Relaxed structures from a DFT study of the recoil ejection of Cl from the surface of hydroxylated monoclinic HfO2(-111), with 2.3 terminal OH and 2.3 bridging OH per nm², then modified (OH replaced by Cl: 3.1 per nm²)

They can include metastable forms, forms that only their symmetry keeps from distorting, and reference structures, such as a clean host or a free molecule. Many lattices were held, and may come from another functional. Learned potentials proposed many of the starting structures, and made any amorphous part.

A slab (4 Cl, 8 H, 36 Hf and 74 O atoms), relaxed in r2SCAN with the first 45 atoms held:
122
Lattice="11.8704 0 0 -4.9449 11.0328 0 0 0 25" pbc="T T F"
H 5.751 0.775 2.004
H 0.148 4.439 2
H 6.411 8.122 2.001
O 6.536 0.742 2.556
O 0.933 4.409 2.553
O 7.196 8.091 2.554
H 7.313 2.317 2.789
H 1.708 5.995 2.787
H -3.897 9.674 2.787
O 7.827 3.063 3.194
O 2.221 6.74 3.193
O -3.384 10.418 3.194
O 10.59 0.437 3.717
O 4.985 4.115 3.717
O -0.62 7.793 3.717
O 4.18 0.523 3.891
O -1.425 4.201 3.891
O 4.84 7.878 3.891
O 1.743 1.992 4.309
Hf 9.5 2.307 4.263
O 8.008 5.67 4.308
Hf 3.895 5.984 4.263
O 2.403 9.348 4.307
Hf -1.71 9.662 4.263
Hf 6.26 0.164 4.485
O 8.253 0.694 4.528
Hf 3.756 2.563 4.468
Hf 0.655 3.841 4.484
O 2.648 4.372 4.528
Hf -1.849 6.241 4.467
Hf 6.92 7.519 4.484
O -2.957 8.05 4.527
Hf 4.416 9.918 4.467
Hf 0.508 0.409 4.787
Hf 6.774 4.087 4.787
Hf 1.168 7.764 4.787
O 5.817 2.115 5.188
O 0.213 5.793 5.187
O 6.478 9.47 5.187
O -0.555 2.245 5.378
O 5.71 5.923 5.378
O 0.105 9.6 5.378
O 8.502 3.201 5.729
O 2.897 6.879 5.728
O -2.708 10.556 5.728
O 3.719 2.802 6.426
O -1.89 6.475 6.423
O 4.372 10.142 6.42
O 6.622 0.173 6.79
O 1.021 3.845 6.796
O 7.282 7.516 6.801
O 0.202 0.307 6.943
O 6.469 3.989 6.944
O 0.859 7.661 6.94
Hf 5.496 1.986 7.276
Hf -0.109 5.658 7.273
Hf 6.16 9.336 7.27
O 4.214 0.414 7.5
O -1.39 4.087 7.496
O 4.881 7.761 7.527
Hf -0.275 2.305 7.575
Hf 5.985 5.981 7.589
Hf 0.383 9.661 7.563
O 9.64 1.68 7.733
Hf 8.526 3.512 7.732
O 4.035 5.362 7.745
Hf 2.914 7.199 7.736
O -1.567 9.037 7.743
Hf -2.688 10.877 7.741
Hf 8.36 0.115 7.971
Hf 2.76 3.791 7.982
Hf -2.842 7.473 7.975
O 1.759 1.813 8.327
O 8.021 5.485 8.334
O 2.407 9.17 8.317
O 7.246 1.975 8.525
O 1.642 5.648 8.52
O -3.961 9.322 8.515
O 4.51 2.885 8.839
O -1.115 6.544 8.827
O 5.148 10.226 8.811
O -0.211 2.785 9.588
O 6.052 6.415 9.644
O 0.441 10.142 9.581
O 8.899 3.58 9.86
O 3.281 7.27 9.86
O -2.309 10.931 9.866
O 8.008 0.018 10.05
O 2.409 3.697 10.061
O -3.19 7.377 10.061
Hf 7.803 5.381 10.442
O 0.235 0.135 10.541
Hf 1.506 1.728 10.466
O 0.881 7.499 10.543
Hf 2.152 9.091 10.458
O 6.517 3.822 10.641
Hf 7.667 2.006 10.7
Hf 2.038 5.688 10.687
Hf -3.56 9.369 10.694
Hf 5.2 10.584 10.735
Hf 4.542 3.243 10.772
Hf -1.07 6.918 10.757
O 5.759 1.443 11.13
Hf -1.275 3.502 11.135
O 0.145 5.124 11.14
Hf 4.939 7.217 11.123
O 6.394 8.794 11.085
Hf -0.61 10.868 11.114
O 9.725 1.495 11.164
O 4.079 5.201 11.217
O -1.513 8.872 11.246
O -2.28 5.392 11.444
O 3.323 1.722 11.454
O 3.963 9.087 11.453
O 0.381 2.539 12.103
O 1.035 9.902 12.1
Cl 6.7 6.249 12.672
H 0.37 1.98 12.892
Cl 2.564 6.864 12.933
H 1.014 9.327 12.877
Cl 8.365 3.08 12.952
Cl -3.077 10.52 12.953
